Relaxed structures from a DFT study of Zn on Mo's site at the 1/2⟨111⟩ edge dislocation in Mo (Im-3m)

They can include metastable forms and reference structures, such as a clean host or a free molecule. Learned potentials proposed many of the starting structures, and made any amorphous part.

The defect in the dipole's cell (Mo608Zn), relaxed in PBEsol with the first 429 atoms held:
609
Lattice="39.4671 0 0 0.48 30.9928 -2.5555 0 0 7.6665" pbc="T T T"
Mo 0.737 15.525 -1.279
Mo 3.352 15.666 -1.283
Mo 16.553 15.688 -1.271
Mo 5.978 15.79 -1.285
Mo 13.926 15.808 -1.269
Mo 8.623 15.868 -1.281
Mo 11.278 15.875 -1.274
Mo 0.596 20.058 -1.292
Mo 3.249 20.169 -1.292
Mo 16.651 20.191 -1.264
Mo 5.921 20.255 -1.288
Mo 8.605 20.305 -1.281
Mo 11.294 20.31 -1.274
Mo 13.979 20.27 -1.267
Mo 39.84 24.508 -1.276
Mo 3.116 24.606 -1.279
Mo 16.776 24.633 -1.279
Mo 5.853 24.684 -1.278
Mo 8.585 24.732 -1.278
Mo 11.314 24.739 -1.277
Mo 14.043 24.704 -1.277
Mo 36.798 28.696 -1.271
Mo 39.632 28.833 -1.274
Mo 19.711 28.874 -1.284
Mo 2.982 28.958 -1.275
Mo 16.897 29.002 -1.282
Mo 5.782 29.067 -1.276
Mo 8.563 29.141 -1.276
Mo 14.105 29.103 -1.283
Mo 11.332 29.156 -1.281
Mo 7.921 9.15 -0.061
Mo 0.536 0.027 -0.001
Mo 17.433 0.123 -0.001
Mo 3.369 0.162 -0.002
Mo 6.193 0.287 -0.003
Mo 14.602 0.259 -0.001
Mo 8.998 0.365 -0.001
Mo 11.792 0.355 -0.001
Mo 26 4.092 0.002
Mo 28.751 4.053 -0.001
Mo 31.499 4.063 -0.003
Mo 34.255 4.121 -0.004
Mo 23.237 4.174 0.003
Mo 37.024 4.211 -0.005
Mo 0.342 4.321 -0.009
Mo 20.457 4.281 0.006
Mo 3.151 4.448 -0.015
Mo 17.654 4.41 0.012
Mo 6.005 4.602 -0.018
Mo 14.806 4.567 0.015
Mo 11.882 4.737 0
Mo 8.942 4.756 -0.001
Mo 26.061 8.509 -0.007
Mo 28.769 8.474 -0.003
Mo 31.477 8.481 0.001
Mo 34.185 8.527 0.005
Mo 23.36 8.578 -0.009
Mo 36.887 8.604 0.007
Mo 20.668 8.673 -0.008
Mo 39.581 8.703 0.005
Mo 2.783 8.817 0
Mo 17.996 8.785 -0.003
Mo 15.368 8.926 0.015
Mo 5.402 8.957 -0.021
Mo 10.372 9.237 0.008
Mo 36.768 13.08 0.011
Mo 20.845 13.179 -0.012
Mo 39.395 13.207 0.009
Mo 2.541 13.349 0.006
Mo 18.233 13.32 -0.008
Mo 5.145 13.5 0.004
Mo 15.631 13.474 -0.004
Mo 7.76 13.626 0.002
Mo 13.021 13.609 -0.001
Mo 10.391 13.67 0
Mo 39.271 17.75 -0.011
Mo 2.426 17.883 -0.013
Mo 5.066 17.995 -0.012
Mo 15.719 17.981 0.014
Mo 7.724 18.072 -0.007
Mo 10.396 18.096 0.002
Mo 13.065 18.064 0.01
Mo 39.064 22.264 -0.007
Mo 2.286 22.367 -0.008
Mo 15.813 22.448 0.007
Mo 4.986 22.452 -0.007
Mo 7.693 22.509 -0.004
Mo 10.401 22.529 0.001
Mo 13.109 22.507 0.004
Mo 38.8 26.642 0.008
Mo 2.124 26.756 0.004
Mo 4.898 26.854 0.002
Mo 7.657 26.924 0.001
Mo 10.407 26.95 0
Mo 13.156 26.926 -0.003
Mo 15.914 26.857 -0.004
Mo 35.763 30.797 -0.001
Mo 21.696 30.924 -0.001
Mo 38.594 30.931 -0.001
Mo 12.836 9.119 0.058
Mo 4.847 6.682 1.25
Mo 7.726 6.818 1.226
Mo 30.587 1.847 1.276
Mo 25.041 1.926 1.281
Mo 27.819 1.855 1.279
Mo 33.362 1.905 1.274
Mo 22.242 2.038 1.281
Mo 36.157 2.006 1.274
Mo 38.969 2.127 1.272
Mo 19.421 2.17 1.283
Mo 2.33 2.26 1.269
Mo 16.58 2.319 1.285
Mo 5.179 2.408 1.269
Mo 8.033 2.543 1.271
Mo 13.721 2.477 1.281
Mo 10.875 2.571 1.279
Mo 25.12 6.316 1.276
Mo 27.85 6.268 1.276
Mo 30.578 6.262 1.276
Mo 33.309 6.298 1.277
Mo 22.385 6.396 1.278
Mo 36.044 6.367 1.277
Mo 19.643 6.496 1.283
Mo 38.785 6.46 1.275
Mo 2.066 6.567 1.267
Mo 16.886 6.612 1.296
Mo 14.068 6.742 1.31
Mo 11.056 6.852 1.3
Mo 27.882 10.699 1.27
Mo 30.571 10.69 1.277
Mo 33.258 10.725 1.284
Mo 22.534 10.842 1.262
Mo 25.2 10.752 1.264
Mo 35.934 10.801 1.29
Mo 38.594 10.906 1.29
Mo 1.764 11.03 1.288
Mo 19.887 10.957 1.265
Mo 17.268 11.093 1.27
Mo 4.369 11.178 1.281
Mo 14.681 11.264 1.281
Mo 6.945 11.353 1.271
Mo 12.107 11.42 1.286
Mo 9.524 11.462 1.274
Mo 38.463 15.43 1.279
Mo 1.608 15.573 1.275
Mo 17.425 15.642 1.284
Mo 4.225 15.71 1.271
Mo 6.857 15.822 1.271
Mo 14.804 15.772 1.287
Mo 9.509 15.879 1.276
Mo 12.163 15.86 1.284
Mo 1.477 20.097 1.264
Mo 4.138 20.201 1.263
Mo 14.872 20.248 1.29
Mo 6.814 20.276 1.27
Mo 9.502 20.311 1.276
Mo 12.19 20.302 1.284
Mo 1.288 24.542 1.279
Mo 4.029 24.635 1.277
Mo 6.765 24.704 1.276
Mo 9.495 24.739 1.278
Mo 12.223 24.732 1.278
Mo 14.953 24.684 1.278
Mo 37.745 28.743 1.284
Mo 1.106 28.876 1.282
Mo 3.917 28.997 1.28
Mo 17.833 28.961 1.272
Mo 6.712 29.097 1.28
Mo 12.255 29.145 1.275
Mo 15.033 29.074 1.272
Mo 9.486 29.154 1.278
Mo 37.95 4.246 2.55
Mo 1.275 4.361 2.545
Mo 4.096 4.495 2.539
Mo 6.971 4.659 2.537
Mo 26.964 8.493 2.55
Mo 21.564 8.639 2.547
Mo 24.26 8.552 2.547
Mo 6.254 9.014 2.521
Mo 8.748 9.203 2.507
Mo 19.102 13.271 2.546
Mo 0.676 17.796 2.544
Mo 3.303 17.923 2.542
Mo 5.95 18.025 2.544
Mo 0.491 22.3 2.548
Mo 3.185 22.398 2.547
Mo 5.887 22.475 2.549
Mo 1.48 0.072 2.554
Mo 18.378 0.075 2.554
Mo 4.312 0.206 2.554
Mo 15.544 0.216 2.554
Mo 7.13 0.321 2.553
Mo 12.727 0.331 2.556
Mo 9.93 0.373 2.554
Mo 24.16 4.143 2.558
Mo 26.917 4.074 2.557
Mo 29.666 4.051 2.554
Mo 32.417 4.078 2.552
Mo 35.176 4.148 2.552
Mo 21.386 4.243 2.561
Mo 18.592 4.365 2.566
Mo 15.761 4.51 2.57
Mo 12.871 4.684 2.567
Mo 9.923 4.78 2.555
Mo 29.671 8.472 2.554
Mo 32.38 8.492 2.558
Mo 35.087 8.55 2.561
Mo 37.787 8.635 2.562
Mo 1.008 8.739 2.56
Mo 18.882 8.746 2.551
Mo 3.665 8.86 2.552
Mo 16.235 8.876 2.562
Mo 13.665 9.045 2.599
Mo 11.18 9.222 2.593
Mo 35.006 13.008 2.566
Mo 37.646 13.12 2.566
Mo 0.801 13.253 2.564
Mo 3.409 13.399 2.561
Mo 16.498 13.422 2.551
Mo 6.015 13.547 2.559
Mo 13.892 13.569 2.553
Mo 8.635 13.652 2.557
Mo 11.269 13.661 2.556
Mo 16.6 17.945 2.569
Mo 13.952 18.041 2.567
Mo 8.614 18.086 2.55
Mo 11.287 18.092 2.56
Mo 16.712 22.421 2.562
Mo 8.596 22.52 2.553
Mo 11.304 22.526 2.557
Mo 14.012 22.491 2.56
Mo 39.732 26.682 2.562
Mo 3.05 26.791 2.558
Mo 16.837 26.826 2.55
Mo 5.819 26.882 2.557
Mo 8.574 26.938 2.556
Mo 11.323 26.948 2.554
Mo 14.074 26.907 2.552
Mo 36.706 30.841 2.555
Mo 39.539 30.976 2.555
Mo 28.742 1.844 3.833
Mo 25.969 1.896 3.836
Mo 31.511 1.86 3.83
Mo 34.292 1.935 3.829
Mo 23.177 1.997 3.836
Mo 37.092 2.045 3.829
Mo 20.364 2.124 3.837
Mo 0.443 2.17 3.827
Mo 3.277 2.308 3.824
Mo 17.53 2.267 3.84
Mo 14.674 2.425 3.839
Mo 6.132 2.458 3.825
Mo 8.98 2.568 3.826
Mo 11.822 2.555 3.837
Mo 26.031 6.296 3.831
Mo 28.759 6.262 3.831
Mo 31.488 6.269 3.831
Mo 34.22 6.318 3.832
Mo 23.297 6.366 3.832
Mo 36.957 6.397 3.832
Mo 0.233 6.494 3.828
Mo 20.558 6.461 3.835
Mo 2.987 6.605 3.816
Mo 17.809 6.572 3.845
Mo 5.788 6.724 3.801
Mo 8.73 6.847 3.791
Mo 26.093 10.73 3.821
Mo 28.778 10.691 3.827
Mo 31.467 10.697 3.834
Mo 34.152 10.747 3.842
Mo 23.421 10.809 3.817
Mo 36.823 10.834 3.845
Mo 20.767 10.916 3.819
Mo 39.476 10.945 3.845
Mo 18.138 11.045 3.824
Mo 2.636 11.076 3.842
Mo 5.231 11.236 3.833
Mo 15.54 11.203 3.832
Mo 7.805 11.399 3.826
Mo 12.967 11.376 3.841
Mo 10.387 11.468 3.835
Mo 36.719 15.337 3.837
Mo 39.334 15.478 3.833
Mo 2.48 15.62 3.828
Mo 18.296 15.595 3.837
Mo 15.679 15.732 3.841
Mo 5.101 15.752 3.825
Mo 7.739 15.848 3.828
Mo 13.045 15.837 3.841
Mo 10.394 15.881 3.835
Mo 39.184 20.016 3.82
Mo 2.362 20.134 3.819
Mo 5.028 20.23 3.821
Mo 15.762 20.221 3.846
Mo 7.709 20.293 3.827
Mo 10.398 20.313 3.834
Mo 13.085 20.288 3.841
Mo 38.925 24.473 3.838
Mo 2.202 24.575 3.833
Mo 4.942 24.661 3.832
Mo 7.675 24.72 3.832
Mo 10.405 24.741 3.833
Mo 13.133 24.72 3.833
Mo 15.864 24.66 3.832
Mo 38.689 28.789 3.839
Mo 2.045 28.918 3.836
Mo 18.771 28.919 3.827
Mo 4.851 29.034 3.835
Mo 15.964 29.04 3.828
Mo 7.638 29.122 3.835
Mo 13.179 29.128 3.829
Mo 10.409 29.159 3.832
Mo 15.018 6.695 3.86
Mo 12.106 6.833 3.881
Mo 19.324 0.027 5.11
Mo 2.425 0.117 5.11
Mo 5.254 0.248 5.109
Mo 16.488 0.17 5.109
Mo 8.065 0.348 5.109
Mo 13.663 0.298 5.111
Mo 10.86 0.369 5.109
Mo 25.081 4.116 5.113
Mo 27.834 4.061 5.111
Mo 30.582 4.054 5.108
Mo 33.335 4.097 5.107
Mo 22.313 4.207 5.115
Mo 36.099 4.179 5.106
Mo 19.526 4.322 5.119
Mo 38.878 4.283 5.103
Mo 2.211 4.403 5.099
Mo 5.047 4.546 5.093
Mo 16.71 4.458 5.126
Mo 13.843 4.626 5.127
Mo 7.948 4.712 5.099
Mo 10.895 4.772 5.108
Mo 25.16 8.528 5.103
Mo 27.866 8.482 5.106
Mo 30.574 8.474 5.11
Mo 33.283 8.508 5.114
Mo 22.462 8.607 5.102
Mo 35.988 8.576 5.117
Mo 19.774 8.708 5.104
Mo 38.685 8.668 5.117
Mo 1.898 8.776 5.114
Mo 17.114 8.829 5.112
Mo 4.54 8.907 5.101
Mo 14.512 8.981 5.139
Mo 7.095 9.082 5.061
Mo 9.574 9.234 5.087
Mo 35.888 13.042 5.121
Mo 19.972 13.224 5.099
Mo 38.521 13.163 5.121
Mo 1.672 13.3 5.119
Mo 4.277 13.45 5.115
Mo 17.365 13.37 5.104
Mo 14.762 13.523 5.107
Mo 6.886 13.59 5.114
Mo 12.146 13.64 5.111
Mo 9.513 13.667 5.112
Mo 38.4 17.703 5.101
Mo 1.55 17.84 5.099
Mo 17.478 17.906 5.124
Mo 4.184 17.96 5.098
Mo 14.837 18.013 5.123
Mo 6.836 18.051 5.101
Mo 9.504 18.094 5.109
Mo 12.177 18.081 5.118
Mo 1.388 22.334 5.103
Mo 4.085 22.426 5.103
Mo 6.79 22.494 5.105
Mo 9.499 22.527 5.11
Mo 12.207 22.519 5.113
Mo 14.913 22.471 5.117
Mo 37.864 26.6 5.121
Mo 1.196 26.72 5.116
Mo 3.974 26.824 5.113
Mo 17.761 26.792 5.105
Mo 6.739 26.905 5.112
Mo 9.491 26.947 5.111
Mo 12.239 26.94 5.108
Mo 14.993 26.884 5.107
Mo 34.821 30.755 5.111
Mo 37.65 30.886 5.111
Mo 20.75 30.972 5.11
Mo 12.011 9.179 5.168
Mo 6.746 6.771 6.35
Mo 29.665 1.842 6.388
Mo 26.895 1.872 6.391
Mo 32.435 1.88 6.385
Mo 24.11 1.959 6.391
Mo 35.223 1.969 6.385
Mo 21.304 2.08 6.392
Mo 38.03 2.085 6.383
Mo 1.385 2.214 6.382
Mo 18.477 2.218 6.394
Mo 4.227 2.357 6.38
Mo 15.628 2.372 6.396
Mo 7.084 2.505 6.384
Mo 12.77 2.521 6.391
Mo 9.927 2.575 6.386
Mo 24.209 6.34 6.387
Mo 26.94 6.28 6.386
Mo 29.668 6.26 6.387
Mo 32.398 6.281 6.387
Mo 35.132 6.341 6.387
Mo 21.472 6.427 6.389
Mo 37.871 6.428 6.387
Mo 1.149 6.53 6.381
Mo 18.727 6.533 6.397
Mo 3.913 6.644 6.367
Mo 15.956 6.653 6.412
Mo 13.098 6.794 6.433
Mo 9.837 6.851 6.375
Mo 26.987 10.712 6.378
Mo 29.674 10.688 6.385
Mo 32.363 10.709 6.392
Mo 24.31 10.779 6.374
Mo 35.044 10.772 6.399
Mo 21.649 10.878 6.373
Mo 37.71 10.868 6.401
Mo 0.888 10.987 6.401
Mo 19.011 11 6.377
Mo 3.505 11.125 6.396
Mo 16.403 11.146 6.383
Mo 6.089 11.297 6.385
Mo 13.826 11.325 6.396
Mo 8.665 11.438 6.381
Mo 11.248 11.452 6.396
Mo 37.592 15.383 6.391
Mo 19.164 15.545 -1.277
Mo 27.078 19.599 -1.281
Mo 29.646 19.561 -1.284
Mo 32.237 19.628 -1.266
Mo 24.508 19.772 -1.288
Mo 34.819 19.786 -1.279
Mo 21.923 19.948 -1.276
Mo 37.428 19.929 -1.288
Mo 19.299 20.083 -1.267
Mo 28.113 24.12 -1.317
Mo 25.091 24.277 -1.316
Mo 22.277 24.424 -1.299
Mo 37.089 24.397 -1.263
Mo 19.519 24.542 -1.285
Mo 28.264 28.43 -1.282
Mo 31.105 28.441 -1.271
Mo 25.423 28.548 -1.285
Mo 33.954 28.556 -1.27
Mo 22.561 28.721 -1.286
Mo 31.374 24.161 -1.208
Mo 34.301 24.284 -1.246
Mo 26.374 21.903 -0.105
Mo 28.787 12.909 -0.007
Mo 31.459 12.92 0.004
Mo 23.47 13.049 -0.017
Mo 26.121 12.957 -0.013
Mo 34.121 12.981 0.008
Mo 28.802 17.341 -0.004
Mo 26.172 17.42 -0.006
Mo 31.421 17.371 -0.003
Mo 34.045 17.471 -0.004
Mo 23.565 17.564 -0.003
Mo 36.654 17.611 -0.007
Mo 20.963 17.722 0.004
Mo 18.35 17.862 0.011
Mo 28.831 21.814 -0.046
Mo 33.782 22.007 0.028
Mo 23.824 22.109 -0.021
Mo 36.395 22.145 0.005
Mo 21.186 22.255 -0.004
Mo 18.506 22.362 0.007
Mo 30.183 26.236 0.003
Mo 27.252 26.273 -0.015
Mo 33.128 26.361 0.017
Mo 24.348 26.462 -0.019
Mo 35.99 26.513 0.017
Mo 21.497 26.63 -0.015
Mo 18.692 26.757 -0.008
Mo 30.144 30.63 -0.001
Mo 27.351 30.661 0
Mo 32.947 30.687 0.002
Mo 24.539 30.773 -0.002
Mo 31.27 21.818 0.097
Mo 26.059 24.225 1.238
Mo 23.211 24.382 1.249
Mo 27.908 15.143 1.27
Mo 30.565 15.124 1.277
Mo 25.264 15.216 1.266
Mo 33.212 15.191 1.283
Mo 35.843 15.299 1.282
Mo 22.643 15.35 1.269
Mo 20.033 15.495 1.276
Mo 27.945 19.565 1.267
Mo 30.52 19.565 1.288
Mo 25.363 19.704 1.267
Mo 33.101 19.67 1.288
Mo 35.684 19.836 1.274
Mo 22.79 19.895 1.277
Mo 20.178 20.04 1.286
Mo 38.302 19.974 1.266
Mo 17.537 20.158 1.291
Mo 29.225 24.155 1.289
Mo 32.391 24.204 1.324
Mo 35.239 24.32 1.306
Mo 38.009 24.434 1.286
Mo 20.436 24.504 1.267
Mo 17.691 24.606 1.274
Mo 29.21 28.425 1.28
Mo 26.374 28.501 1.272
Mo 32.052 28.474 1.282
Mo 34.906 28.603 1.285
Mo 23.516 28.662 1.27
Mo 20.662 28.825 1.27
Mo 27.17 21.83 2.449
Mo 27.009 12.934 2.545
Mo 24.352 13.015 2.539
Mo 21.717 13.132 2.541
Mo 27.044 17.38 2.549
Mo 37.525 17.659 2.547
Mo 24.68 22.051 2.513
Mo 25.324 26.388 2.54
Mo 22.441 26.58 2.538
Mo 19.625 26.717 2.546
Mo 29.678 12.908 2.552
Mo 32.35 12.932 2.561
Mo 29.674 17.336 2.554
Mo 32.299 17.397 2.554
Mo 24.44 17.521 2.554
Mo 34.916 17.516 2.553
Mo 21.831 17.668 2.557
Mo 19.224 17.818 2.565
Mo 29.604 21.78 2.636
Mo 32.086 21.889 2.626
Mo 34.639 22.055 2.577
Mo 22.068 22.21 2.551
Mo 37.281 22.185 2.553
Mo 19.404 22.329 2.558
Mo 28.245 26.232 2.559
Mo 31.186 26.274 2.56
Mo 34.092 26.418 2.575
Mo 36.931 26.557 2.569
Mo 28.285 30.639 2.556
Mo 31.077 30.641 2.557
Mo 25.48 30.728 2.553
Mo 33.885 30.722 2.557
Mo 22.651 30.868 2.554
Mo 28.794 15.129 3.828
Mo 31.447 15.145 3.835
Mo 26.144 15.186 3.822
Mo 34.091 15.222 3.839
Mo 23.514 15.301 3.822
Mo 20.903 15.447 3.829
Mo 28.813 19.536 3.828
Mo 31.382 19.592 3.848
Mo 26.245 19.677 3.838
Mo 33.956 19.732 3.839
Mo 23.652 19.831 3.826
Mo 36.555 19.884 3.825
Mo 21.054 19.997 3.84
Mo 18.418 20.12 3.844
Mo 27.075 24.115 3.801
Mo 24.143 24.337 3.794
Mo 21.358 24.465 3.82
Mo 18.603 24.576 3.828
Mo 30.158 28.422 3.839
Mo 27.319 28.458 3.829
Mo 33.004 28.512 3.839
Mo 24.469 28.605 3.826
Mo 35.856 28.652 3.841
Mo 21.611 28.773 3.827
Mo 30.417 24.161 3.852
Mo 33.359 24.246 3.875
Mo 36.17 24.359 3.852
Zn 27.977 21.778 5.017
Mo 25.498 21.997 5.043
Mo 27.898 12.92 5.103
Mo 30.57 12.91 5.111
Mo 25.235 12.984 5.097
Mo 33.235 12.956 5.119
Mo 22.594 13.092 5.095
Mo 30.554 17.343 5.111
Mo 27.921 17.351 5.108
Mo 33.174 17.431 5.109
Mo 25.3 17.46 5.104
Mo 22.699 17.618 5.11
Mo 35.786 17.563 5.106
Mo 20.094 17.771 5.118
Mo 35.517 22.103 5.12
Mo 22.946 22.162 5.099
Mo 38.165 22.223 5.108
Mo 20.29 22.292 5.113
Mo 17.614 22.394 5.116
Mo 29.215 26.213 5.109
Mo 26.279 26.322 5.089
Mo 32.16 26.314 5.135
Mo 23.395 26.522 5.094
Mo 35.043 26.466 5.129
Mo 20.557 26.676 5.099
Mo 29.214 30.629 5.112
Mo 26.417 30.69 5.11
Mo 32.01 30.658 5.112
Mo 23.596 30.818 5.11
Mo 30.456 21.804 5.19
Mo 32.929 21.95 5.161
Mo 29.679 15.125 6.388
Mo 27.026 15.16 6.379
Mo 32.331 15.164 6.392
Mo 24.391 15.262 6.378
Mo 34.968 15.26 6.394
Mo 21.771 15.397 6.382
